Relaxed structures from a DFT study of a Si dangling bond (backed by two Si and one Ge, a model of the Pb1 centre) near the interface of SiO2 on Si0.5Ge0.5(001) strained to Si

They can include metastable forms and reference structures, such as a clean host or a free molecule. Learned potentials proposed many of the starting structures, and made any amorphous part.

A reaction's end (Ge44H6O69Si89, charge +1, net moment 1 μB), relaxed in r2SCAN:
208
Lattice="10.8886 0 0 0 10.8886 0 0.5626 0.159 30.5215" pbc="T T T"
O 2.865 8.157 0.139
O 8.378 2.666 0.252
Si 4.398 4.137 0.628
Si 1.693 7.081 0.583
Si 3.936 9.319 0.624
Si 1.318 1.238 0.701
Si 9.138 9.098 0.743
Si 7.285 1.538 0.759
Si 9.447 3.782 0.834
Si 7.499 7.347 0.754
Si 2.801 5.392 1.863
Ge 5.622 8.229 1.938
Ge 5.722 2.794 2.046
Si 8.311 5.496 1.989
Ge 0.139 8.229 1.958
Si 2.813 10.879 1.998
Si 8.281 10.818 2.113
Ge 0.109 2.635 2.169
Ge 4.205 6.765 3.297
Ge 4.218 1.388 3.356
Si 1.533 4.085 3.391
Ge 9.711 6.792 3.422
Si 1.489 9.555 3.421
Ge 9.622 1.267 3.549
Si 7.02 4.162 3.464
Si 6.878 9.554 3.479
Si 2.877 8.178 4.732
Si 2.888 2.768 4.784
Si 8.324 2.769 4.844
Ge 0.17 5.399 4.845
Ge 5.555 5.437 4.822
Si 8.306 8.194 4.788
Ge 0.145 10.812 4.921
Ge 5.53 10.899 4.866
Ge 1.546 1.387 6.217
Ge 6.964 1.402 6.234
Si 4.194 4.09 6.229
Ge 1.569 6.822 6.203
Ge 6.972 6.827 6.214
Si 4.151 9.512 6.212
Si 9.662 4.072 6.252
Si 9.611 9.491 6.264
Ge 5.587 2.78 7.645
Si 2.87 5.431 7.632
Si 8.296 5.413 7.612
Ge 0.152 8.176 7.63
Ge 5.575 8.217 7.625
Si 2.834 10.857 7.619
Si 8.289 10.877 7.63
Ge 0.161 2.751 7.659
Ge 4.179 1.365 8.997
Si 1.549 4.093 9.044
Ge 9.649 6.776 9.016
Si 1.507 9.533 9.043
Si 6.945 9.564 9.034
Ge 9.634 1.357 9.057
Si 6.979 4.102 9.053
Ge 4.202 6.816 9.054
Si 2.893 2.754 10.429
Ge 11.038 5.401 10.44
Si 2.855 8.219 10.448
Si 8.302 8.192 10.367
Ge 5.542 10.899 10.433
Si 8.304 2.764 10.462
Ge 5.596 5.423 10.47
Ge 11.02 10.851 10.473
Ge 1.575 1.363 11.837
Ge 1.536 6.798 11.844
Ge 7.004 6.848 11.832
Si 9.586 9.492 11.811
Ge 6.898 1.414 11.856
Si 4.209 4.075 11.868
Si 9.668 4.081 11.86
Si 4.168 9.585 11.854
Ge 11.085 2.743 13.236
Si 8.36 5.469 13.232
Ge 10.963 8.15 13.21
Ge 5.579 8.25 13.193
Si 8.185 10.809 13.158
Si 2.894 5.417 13.254
Si 2.869 10.9 13.329
Ge 5.555 2.795 13.372
Ge 9.626 1.227 14.445
Ge 4.264 6.848 14.613
Si 1.456 9.471 14.575
Si 1.584 4.068 14.661
Si 7.009 4.226 14.661
Ge 9.656 6.793 14.746
Si 6.922 9.52 14.678
Ge 4.156 1.417 14.853
Si 8.546 2.859 15.774
Si 10.926 10.754 15.88
Si 2.773 8.132 15.953
Ge 11.113 5.389 16.106
Ge 5.819 5.721 16.111
Si 8.274 8.216 16.087
Ge 5.514 10.777 16.173
Si 2.987 3.003 16.254
H 7.499 1.934 16.521
O 0.995 0.996 16.575
Si 10.017 3.694 17.325
Si 4.259 4.584 17.353
Si 1.847 6.551 17.413
Si 3.912 9.517 17.403
Si 9.465 9.712 17.375
Si 7.095 0.864 17.669
O 2.231 2.719 17.741
Si 0.741 2.061 17.775
Ge 6.967 7.155 17.789
O 3.108 5.629 17.917
O 8.418 10.882 17.951
H 3.01 10.496 18.077
O 5.088 3.937 18.601
O 1.151 7.183 18.74
O 10.029 8.919 18.691
O 6.82 1.938 18.826
Si 5.355 8.527 18.905
O 11.196 1.188 19.058
Si 6.367 3.395 19.415
O 7.645 4.405 19.38
O 9.641 6.372 19.472
Si 10.673 7.638 19.467
Si 8.063 5.974 19.654
O 5.94 9.876 19.691
O 4.817 7.51 20.07
Si 10.948 1.234 20.657
O 5.876 3.173 20.915
O 9.36 1.186 21.021
O 11.066 8.126 20.952
O 0.714 2.61 21.155
O 7.753 6.266 21.227
Si 5.662 10.43 21.212
O 4.697 0.831 21.252
O 0.729 10.769 21.259
O 3.29 2.994 21.521
Si 4.602 7.678 21.677
Si 4.746 2.373 21.758
O 7.073 10.889 21.811
O 1.616 4.983 21.907
Si 10.96 9.432 21.909
O 3.076 7.276 22.015
O 4.948 9.227 22.031
Si 8.62 0.251 22.134
Si 1.809 3.364 22.072
O 9.377 9.709 22.147
O 5.576 6.71 22.514
Si 7.06 6.102 22.697
Si 2.361 6.079 22.841
O 7.012 4.55 23.166
O 5.244 2.521 23.288
O 0.811 9.158 23.303
O 8.742 0.961 23.566
O 1.536 2.829 23.565
O 3.508 5.246 23.621
O 7.8 6.961 23.848
O 1.372 6.694 23.951
Si 6.231 3.499 24.136
H 1.973 3.234 24.323
Si 0.707 8.065 24.488
O 10.069 7.751 24.822
Si 8.108 1.2 25.027
O 7.231 2.561 24.982
O 5.358 4.362 25.187
Si 3.935 5.115 25.168
Si 8.622 7.212 25.224
O 7.2 10.795 25.43
O 2.758 4.195 25.807
O 4.045 6.569 25.848
O 1.43 8.63 25.795
O 9.345 1.42 26.04
O 8.737 5.8 26.024
O 7.963 8.353 26.173
O 5.447 8.824 26.204
Si 6.892 9.544 26.425
H 2.869 10.618 26.411
O 0.787 2.67 26.665
Si 4.564 7.66 26.93
Si 2.186 9.447 26.968
Si 2.061 3.553 27.119
Si 10.184 2.225 27.157
O 9.389 3.604 27.495
Si 8.998 5.182 27.501
O 3.285 8.405 27.59
O 3.158 2.614 27.838
O 5.319 4.163 27.926
O 6.931 10.161 27.929
O 5.449 6.842 28.022
O 1.656 4.767 28.094
O 1.114 9.948 28.075
O 5.421 1.459 28.248
O 10.218 6.033 28.181
O 10.378 1.187 28.392
O 7.638 5.351 28.352
Si 4.605 2.826 28.521
Si 6.052 5.454 28.604
Si 6.181 0.231 28.996
Si 0.608 5.533 29.051
Si 11.036 10.758 29.087
O 9.917 9.742 29.688
O 1.424 6.728 29.776
H 7.757 7.28 29.845
O 5.107 10.223 29.818
O 7.268 0.908 29.976
O 4.448 3.125 30.109
O 10.924 4.476 30.121
H 2.44 2.287 30.207
O 5.769 5.387 30.208
O 0.956 0.316 30.411

A reaction's end (Ge44H6O69Si89, charge +1, net moment 1 μB), relaxed in r2SCAN:
208
Lattice="10.8886 0 0 0 10.8886 0 0.5626 0.159 30.5215" pbc="T T T"
O 2.857 8.153 0.138
O 8.371 2.663 0.25
Si 4.387 4.136 0.626
Si 1.685 7.078 0.581
Si 3.929 9.315 0.621
Si 1.31 1.229 0.703
Si 7.489 7.34 0.75
Si 9.127 9.094 0.737
Si 7.277 1.535 0.756
Si 9.44 3.778 0.831
Si 2.791 5.388 1.862
Ge 5.613 8.222 1.935
Ge 5.711 2.789 2.042
Si 8.301 5.489 1.986
Ge 0.128 8.224 1.954
Si 2.805 10.871 1.999
Si 8.271 10.812 2.109
Ge 0.101 2.63 2.166
Ge 4.197 6.758 3.296
Ge 4.209 1.382 3.353
Si 1.525 4.078 3.388
Ge 9.702 6.785 3.417
Si 1.479 9.545 3.42
Ge 9.614 1.258 3.546
Si 7.01 4.152 3.462
Si 6.87 9.546 3.475
Si 2.867 8.168 4.731
Si 2.879 2.76 4.78
Si 8.313 2.756 4.842
Ge 0.158 5.388 4.839
Ge 5.545 5.427 4.821
Si 8.297 8.185 4.784
Ge 0.135 10.802 4.919
Ge 5.521 10.89 4.86
Ge 1.538 1.377 6.213
Ge 6.954 1.386 6.233
Si 4.185 4.079 6.228
Si 9.652 4.06 6.246
Ge 1.557 6.807 6.198
Ge 6.963 6.817 6.21
Si 4.144 9.504 6.207
Si 9.602 9.479 6.262
Ge 5.576 2.764 7.643
Si 2.855 5.416 7.628
Si 8.287 5.4 7.607
Ge 0.141 8.159 7.625
Ge 5.568 8.208 7.62
Si 2.828 10.849 7.614
Si 8.277 10.858 7.632
Ge 0.147 2.738 7.654
Ge 4.171 1.351 9.003
Si 1.536 4.075 9.042
Si 6.971 4.087 9.046
Ge 4.186 6.809 9.04
Ge 9.637 6.76 9.014
Si 1.5 9.52 9.028
Si 6.938 9.543 9.043
Ge 9.619 1.345 9.051
Si 2.873 2.735 10.433
Ge 5.575 5.409 10.445
Ge 11.023 5.381 10.439
Si 2.85 8.217 10.44
Si 8.29 8.161 10.38
Ge 5.539 10.885 10.439
Si 8.288 2.746 10.463
Ge 11.007 10.83 10.451
Ge 1.555 1.326 11.83
Ge 1.529 6.788 11.824
Ge 6.974 6.808 11.833
Si 9.583 9.481 11.802
Ge 6.89 1.399 11.87
Si 4.201 4.067 11.852
Si 9.656 4.059 11.862
Si 4.163 9.572 11.861
Ge 11.053 2.69 13.23
Si 2.898 5.429 13.232
Si 8.298 5.396 13.237
Ge 10.97 8.141 13.196
Ge 5.582 8.241 13.196
Si 8.198 10.794 13.161
Si 2.863 10.891 13.336
Ge 5.525 2.79 13.367
Ge 9.601 1.218 14.487
Si 1.616 4.026 14.597
Ge 4.283 6.823 14.622
Si 1.452 9.456 14.583
Si 7 4.128 14.717
Ge 9.56 6.832 14.675
Si 6.906 9.535 14.674
Ge 4.14 1.418 14.86
Ge 10.823 5.136 15.825
Si 8.32 2.611 15.94
Si 10.937 10.745 15.887
Si 2.857 8.191 15.956
Ge 5.844 5.698 16.116
Si 8.256 8.238 16.101
Ge 5.611 10.891 16.175
Si 2.98 3.033 16.28
O 1.016 0.985 16.583
H 0.935 5.903 16.917
Si 9.903 3.592 17.302
Si 7.315 1.117 17.439
Si 4.3 4.589 17.393
Si 4.015 9.603 17.382
Si 9.468 9.731 17.383
Si 2.077 6.746 17.596
O 2.173 2.779 17.74
Si 0.714 2.054 17.771
Ge 6.981 7.145 17.804
O 8.425 10.893 17.921
O 3.199 5.67 18.022
H 3.065 10.532 18.06
O 5.124 3.949 18.636
O 10.046 8.929 18.695
O 6.858 1.956 18.756
O 1.223 7.269 18.848
Si 5.386 8.55 18.913
O 11.195 1.186 19.064
Si 6.421 3.371 19.407
O 7.688 4.407 19.397
O 9.689 6.379 19.462
Si 10.681 7.675 19.508
Si 8.106 5.972 19.662
O 5.976 9.854 19.735
O 4.772 7.536 20.048
Si 10.956 1.244 20.665
O 5.938 3.117 20.908
O 9.37 1.211 21.037
O 11.025 8.147 21.006
O 0.745 2.616 21.143
O 7.806 6.274 21.236
Si 5.676 10.426 21.235
O 4.691 0.814 21.275
O 0.73 10.78 21.276
O 3.331 3.018 21.486
Si 4.774 2.366 21.747
Si 4.601 7.68 21.664
O 7.073 10.916 21.846
O 1.633 4.986 21.896
O 3.075 7.288 22.017
Si 10.953 9.462 21.953
Si 1.849 3.368 22.051
O 4.971 9.213 22.056
Si 8.618 0.291 22.156
O 9.378 9.751 22.201
O 5.578 6.677 22.454
Si 7.067 6.099 22.686
Si 2.361 6.087 22.837
O 7.027 4.549 23.164
O 5.247 2.537 23.286
O 0.819 9.18 23.338
O 1.593 2.818 23.542
O 8.739 1.02 23.578
O 3.507 5.26 23.623
O 1.363 6.696 23.94
O 7.761 6.971 23.857
Si 6.231 3.511 24.137
H 2.023 3.225 24.303
Si 0.696 8.058 24.496
O 10.05 7.742 24.794
Si 8.096 1.219 25.04
O 7.214 2.576 25.009
O 5.361 4.386 25.182
Si 3.932 5.126 25.169
Si 8.606 7.216 25.22
O 7.195 10.802 25.423
O 2.76 4.196 25.804
O 1.398 8.591 25.828
O 4.031 6.578 25.853
O 8.725 5.807 26.025
O 9.329 1.421 26.061
O 7.964 8.364 26.173
O 5.445 8.826 26.201
Si 6.888 9.551 26.42
H 2.833 10.605 26.377
O 0.778 2.672 26.657
Si 4.559 7.669 26.932
Si 2.169 9.439 26.969
Si 2.051 3.556 27.111
Si 10.179 2.231 27.164
O 9.387 3.612 27.5
Si 8.988 5.188 27.501
O 3.285 8.419 27.595
O 3.143 2.615 27.837
O 5.305 4.164 27.924
O 6.923 10.168 27.924
O 5.441 6.846 28.023
O 1.641 4.771 28.083
O 1.111 9.954 28.083
O 5.407 1.46 28.248
O 10.204 6.041 28.185
O 10.382 1.197 28.402
O 7.626 5.35 28.351
Si 4.591 2.828 28.519
Si 6.04 5.454 28.603
Si 6.17 0.233 28.993
Si 0.598 5.534 29.048
Si 11.027 10.76 29.092
O 9.904 9.742 29.683
O 1.418 6.726 29.772
H 7.747 7.274 29.842
O 5.101 10.22 29.817
O 7.258 0.91 29.972
O 4.432 3.126 30.107
O 10.918 4.475 30.118
H 2.432 2.27 30.202
O 5.758 5.386 30.207
O 0.941 0.305 30.425

A reaction's end (Ge44H6O69Si89, charge +1, net moment 1 μB), relaxed in r2SCAN:
208
Lattice="10.8886 0 0 0 10.8886 0 0.5626 0.159 30.5215" pbc="T T T"
O 2.859 8.158 0.138
O 8.372 2.667 0.252
Si 4.39 4.138 0.625
Si 1.686 7.082 0.58
Si 3.93 9.32 0.62
Si 1.312 1.238 0.702
Si 9.132 9.099 0.741
Si 7.279 1.539 0.756
Si 9.441 3.784 0.832
Si 7.492 7.348 0.753
Si 2.793 5.392 1.861
Ge 5.615 8.23 1.937
Ge 5.715 2.795 2.043
Si 8.304 5.496 1.989
Ge 0.132 8.229 1.957
Si 2.807 10.879 1.998
Si 8.275 10.819 2.111
Ge 0.102 2.637 2.168
Ge 4.197 6.765 3.295
Ge 4.211 1.389 3.354
Si 1.526 4.086 3.39
Ge 9.705 6.792 3.421
Si 1.482 9.555 3.42
Ge 9.615 1.268 3.548
Si 7.011 4.161 3.463
Si 6.872 9.554 3.478
Si 2.869 8.178 4.732
Si 2.881 2.768 4.782
Si 8.314 2.768 4.843
Ge 0.163 5.399 4.845
Ge 5.547 5.438 4.82
Si 8.3 8.195 4.787
Ge 0.138 10.812 4.92
Ge 5.524 10.9 4.864
Ge 1.539 1.387 6.215
Ge 6.957 1.399 6.236
Si 4.187 4.091 6.227
Si 9.652 4.072 6.248
Ge 1.561 6.822 6.204
Ge 6.964 6.828 6.212
Si 4.145 9.514 6.209
Si 9.605 9.49 6.264
Ge 5.579 2.78 7.643
Si 2.862 5.429 7.632
Si 8.29 5.415 7.61
Ge 0.145 8.177 7.633
Ge 5.569 8.22 7.622
Si 2.828 10.857 7.617
Si 8.282 10.872 7.634
Ge 0.149 2.75 7.654
Ge 4.17 1.368 8.996
Si 1.533 4.093 9.039
Si 6.975 4.101 9.049
Ge 4.196 6.819 9.05
Ge 9.639 6.777 9.018
Si 1.504 9.533 9.044
Si 6.938 9.559 9.042
Ge 9.63 1.352 9.055
Si 2.866 2.748 10.423
Ge 11.028 5.403 10.442
Si 2.851 8.217 10.449
Si 8.297 8.188 10.38
Ge 5.535 10.903 10.432
Si 8.3 2.761 10.457
Ge 5.593 5.424 10.462
Ge 11.018 10.85 10.474
Si 4.18 4.091 11.84
Ge 1.526 6.8 11.845
Ge 6.991 6.838 11.848
Si 9.586 9.495 11.816
Ge 1.561 1.363 11.851
Ge 6.905 1.409 11.854
Si 9.671 4.064 11.858
Si 4.164 9.587 11.852
Si 8.39 5.461 13.244
Ge 10.961 8.15 13.219
Ge 5.581 8.266 13.197
Si 8.185 10.803 13.17
Ge 11.079 2.748 13.258
Ge 5.498 2.772 13.331
Si 2.881 5.421 13.256
Si 2.863 10.895 13.331
Ge 9.628 1.227 14.453
Si 6.8 4.38 14.532
Ge 4.217 6.898 14.601
Si 1.452 9.472 14.588
Si 1.592 4.063 14.679
Si 6.92 9.53 14.688
Ge 9.659 6.794 14.767
Ge 4.168 1.389 14.851
H 7.466 3.429 15.702
Si 10.927 10.748 15.898
Si 2.79 8.189 15.996
Ge 11.146 5.413 16.108
Ge 5.769 5.805 16.122
Si 8.282 8.223 16.091
Si 8.612 2.456 16.184
Si 3.02 2.984 16.247
Ge 5.63 10.877 16.192
O 1.017 0.983 16.579
Si 4.262 4.586 17.348
Si 10.114 3.713 17.372
Si 1.868 6.574 17.43
Si 3.998 9.597 17.384
Si 9.469 9.702 17.407
Si 7.324 1.049 17.532
O 2.308 2.666 17.748
Si 0.803 2.043 17.794
Ge 6.986 7.171 17.805
O 3.104 5.613 17.917
O 8.395 10.798 18.024
H 3.087 10.557 18.073
O 5.12 3.97 18.583
O 10.068 8.889 18.691
O 6.812 1.937 18.792
O 1.177 7.157 18.778
Si 5.369 8.548 18.916
O 11.226 1.168 19.066
Si 6.382 3.379 19.398
O 7.664 4.394 19.381
O 9.656 6.352 19.475
Si 10.691 7.615 19.486
Si 8.077 5.958 19.659
O 5.962 9.852 19.735
O 4.784 7.52 20.053
Si 10.954 1.214 20.663
O 5.875 3.159 20.895
O 9.363 1.165 21.016
O 11.063 8.103 20.976
O 0.713 2.591 21.167
O 7.764 6.264 21.227
Si 5.665 10.418 21.237
O 4.695 0.817 21.266
O 0.73 10.749 21.269
O 3.292 2.987 21.508
Si 4.749 2.365 21.746
Si 4.588 7.673 21.665
O 1.611 4.967 21.914
Si 10.957 9.416 21.923
O 7.067 10.886 21.856
O 3.066 7.265 22.011
Si 8.621 0.241 22.14
Si 1.815 3.348 22.073
O 4.941 9.213 22.05
O 9.375 9.696 22.155
O 5.566 6.69 22.482
Si 7.052 6.097 22.688
Si 2.358 6.067 22.841
O 7.015 4.545 23.157
O 5.243 2.525 23.278
O 0.808 9.148 23.32
O 8.767 0.958 23.568
O 1.557 2.809 23.569
O 3.51 5.238 23.62
O 7.771 6.96 23.851
O 1.373 6.68 23.956
Si 6.233 3.495 24.126
H 1.993 3.221 24.323
Si 0.698 8.045 24.494
O 10.057 7.723 24.808
Si 8.115 1.198 25.021
O 7.235 2.556 24.97
O 5.363 4.358 25.183
Si 3.941 5.112 25.165
Si 8.607 7.203 25.219
O 7.205 10.793 25.424
O 2.764 4.195 25.811
O 4.052 6.567 25.842
O 1.402 8.602 25.815
O 9.344 1.418 26.045
O 8.717 5.794 26.026
O 7.964 8.351 26.172
O 5.448 8.825 26.201
Si 6.893 9.544 26.42
H 2.849 10.601 26.388
O 0.784 2.674 26.664
Si 4.565 7.66 26.925
Si 2.175 9.434 26.965
Si 2.059 3.554 27.118
Si 10.183 2.225 27.158
O 9.386 3.602 27.499
Si 8.99 5.179 27.501
O 3.285 8.402 27.586
O 3.152 2.612 27.841
O 5.313 4.163 27.926
O 6.929 10.162 27.925
O 5.45 6.843 28.019
O 1.653 4.767 28.096
O 1.118 9.946 28.083
O 5.417 1.459 28.247
O 10.213 6.032 28.175
O 10.382 1.187 28.394
O 7.635 5.346 28.36
Si 4.6 2.825 28.52
Si 6.048 5.453 28.604
Si 6.178 0.231 28.992
Si 0.602 5.535 29.047
Si 11.035 10.757 29.088
O 9.913 9.741 29.687
O 1.416 6.731 29.773
H 7.75 7.28 29.845
O 5.104 10.222 29.816
O 7.263 0.908 29.974
O 4.443 3.123 30.109
O 10.918 4.481 30.121
H 2.433 2.286 30.206
O 5.76 5.389 30.208
O 0.949 0.313 30.417

A reaction's end (Ge44H6O69Si89, charge +1, net moment 1 μB), relaxed in r2SCAN:
208
Lattice="10.8886 0 0 0 10.8886 0 0.5626 0.159 30.5215" pbc="T T T"
O 2.859 8.159 0.138
O 8.377 2.665 0.254
Si 4.396 4.144 0.612
Si 1.689 7.08 0.573
Si 3.936 9.319 0.613
Si 1.312 1.229 0.689
Si 7.282 1.536 0.749
Si 7.495 7.34 0.746
Si 9.133 9.098 0.728
Si 9.45 3.78 0.827
Si 2.802 5.394 1.865
Ge 5.62 8.224 1.935
Ge 5.714 2.793 2.038
Si 8.31 5.492 1.99
Ge 0.132 8.227 1.955
Si 2.81 10.876 1.996
Si 8.282 10.816 2.113
Ge 0.112 2.63 2.165
Ge 4.216 1.385 3.349
Ge 4.205 6.763 3.296
Si 1.534 4.08 3.384
Ge 9.711 6.788 3.419
Si 1.488 9.548 3.413
Ge 9.624 1.265 3.544
Si 7.016 4.153 3.457
Si 6.878 9.548 3.473
Si 2.875 8.173 4.743
Si 2.887 2.762 4.79
Ge 0.172 5.393 4.847
Ge 5.558 5.434 4.829
Si 8.305 8.188 4.796
Si 8.319 2.761 4.854
Ge 0.147 10.805 4.926
Ge 5.532 10.896 4.866
Ge 1.548 1.377 6.218
Ge 6.962 1.389 6.241
Si 4.196 4.084 6.228
Si 9.665 4.066 6.249
Ge 1.567 6.811 6.208
Ge 6.974 6.82 6.219
Si 4.156 9.51 6.211
Si 9.612 9.484 6.266
Si 2.872 5.421 7.648
Si 8.304 5.407 7.626
Ge 0.151 8.166 7.646
Ge 5.574 8.211 7.638
Si 2.843 10.852 7.634
Ge 0.158 2.74 7.669
Ge 5.585 2.772 7.66
Si 8.29 10.866 7.65
Ge 4.182 1.36 9.016
Ge 9.65 6.767 9.033
Si 1.511 9.527 9.046
Ge 9.635 1.349 9.067
Si 1.548 4.079 9.052
Si 6.985 4.094 9.058
Ge 4.205 6.808 9.061
Si 6.948 9.547 9.051
Si 8.299 8.169 10.405
Si 2.888 2.745 10.458
Si 8.305 2.755 10.484
Ge 5.607 5.42 10.483
Ge 11.037 5.384 10.463
Si 2.854 8.208 10.464
Ge 11.027 10.844 10.487
Ge 5.554 10.893 10.457
Si 9.598 9.482 11.822
Ge 1.562 1.358 11.86
Ge 6.913 1.405 11.882
Si 4.224 4.073 11.873
Si 9.665 4.068 11.888
Ge 1.542 6.779 11.854
Ge 7.008 6.816 11.877
Si 4.171 9.573 11.861
Ge 10.959 8.117 13.223
Ge 5.587 8.247 13.216
Si 8.22 10.806 13.184
Ge 11.07 2.728 13.28
Si 2.914 5.414 13.27
Si 8.345 5.418 13.301
Si 2.868 10.891 13.336
Ge 5.563 2.797 13.389
Ge 9.602 1.249 14.511
Ge 4.271 6.851 14.637
Si 1.462 9.444 14.563
Si 1.594 4.076 14.664
Si 6.918 9.542 14.684
Ge 4.174 1.396 14.835
Si 7.023 4.152 14.755
Ge 9.645 6.78 14.774
Si 10.938 10.723 15.871
Si 8.379 2.66 15.98
Si 2.805 8.169 15.979
Ge 11.133 5.385 16.108
Ge 5.822 5.716 16.137
Si 8.271 8.24 16.096
Si 3.027 2.997 16.235
Ge 5.619 10.888 16.194
O 1.085 0.902 16.558
Si 10.084 3.607 17.262
Si 7.32 1.167 17.438
Si 4.241 4.602 17.375
Si 1.836 6.582 17.409
Si 3.979 9.602 17.372
Si 9.448 9.755 17.387
Si 0.81 1.996 17.726
O 2.304 2.65 17.72
Ge 6.954 7.186 17.79
O 3.075 5.636 17.917
O 8.417 10.929 17.922
H 3.059 10.557 18.052
O 5.026 3.97 18.649
H 9.656 4 18.615
O 6.818 2.01 18.738
O 1.123 7.213 18.726
O 10.008 8.961 18.707
Si 5.346 8.558 18.905
O 11.224 1.176 19.034
Si 6.337 3.407 19.404
O 7.56 4.48 19.422
O 9.611 6.414 19.471
Si 10.651 7.67 19.463
Si 8.03 6.029 19.668
O 5.945 9.856 19.732
O 4.769 7.526 20.048
Si 10.946 1.231 20.628
O 5.874 3.114 20.905
O 9.356 1.179 20.991
O 11.06 8.137 20.954
O 0.7 2.611 21.133
O 7.76 6.333 21.25
Si 5.658 10.415 21.236
O 4.667 0.797 21.297
O 0.728 10.778 21.257
O 3.281 2.983 21.514
Si 4.578 7.672 21.659
Si 4.734 2.35 21.754
O 7.062 10.898 21.843
O 1.605 4.977 21.889
Si 10.957 9.443 21.906
Si 1.797 3.357 22.049
O 3.051 7.28 22.008
Si 8.616 0.261 22.119
O 4.956 9.201 22.06
O 9.377 9.721 22.156
O 5.534 6.67 22.48
Si 7.032 6.112 22.689
Si 2.34 6.076 22.823
O 7.013 4.552 23.145
O 5.225 2.533 23.289
O 0.81 9.165 23.304
O 8.753 0.986 23.549
O 1.514 2.828 23.547
O 3.485 5.244 23.611
O 1.35 6.684 23.938
O 7.721 6.97 23.877
Si 6.226 3.507 24.115
H 1.972 3.225 24.295
Si 0.682 8.054 24.467
O 10.034 7.745 24.77
Si 8.107 1.213 25.003
O 7.224 2.569 24.971
Si 3.933 5.122 25.148
O 5.362 4.382 25.171
Si 8.597 7.217 25.213
O 7.206 10.801 25.414
O 2.768 4.197 25.807
O 4.038 6.577 25.832
O 1.377 8.595 25.805
O 9.335 1.429 26.034
O 8.734 5.809 26.022
O 7.969 8.361 26.184
O 5.449 8.831 26.193
Si 6.895 9.553 26.408
H 2.822 10.605 26.354
O 0.781 2.674 26.656
Si 4.558 7.669 26.908
Si 2.16 9.436 26.939
Si 10.177 2.231 27.144
Si 2.056 3.556 27.105
O 9.388 3.61 27.498
Si 8.99 5.187 27.493
O 3.279 8.418 27.568
O 3.143 2.614 27.84
O 5.307 4.166 27.919
O 6.927 10.171 27.916
O 5.435 6.849 28.011
O 1.647 4.769 28.084
O 1.112 9.95 28.07
O 10.204 6.037 28.191
O 5.412 1.466 28.251
O 7.627 5.354 28.345
O 10.374 1.192 28.384
Si 4.593 2.831 28.513
Si 6.041 5.461 28.587
Si 6.178 0.234 28.983
Si 0.603 5.533 29.041
Si 11.029 10.761 29.071
O 9.91 9.742 29.677
O 1.422 6.725 29.771
H 7.756 7.266 29.839
O 5.109 10.223 29.814
O 7.266 0.906 29.971
O 4.436 3.133 30.104
O 10.93 4.475 30.122
H 2.439 2.276 30.197
O 5.761 5.396 30.197
O 0.942 0.311 30.407
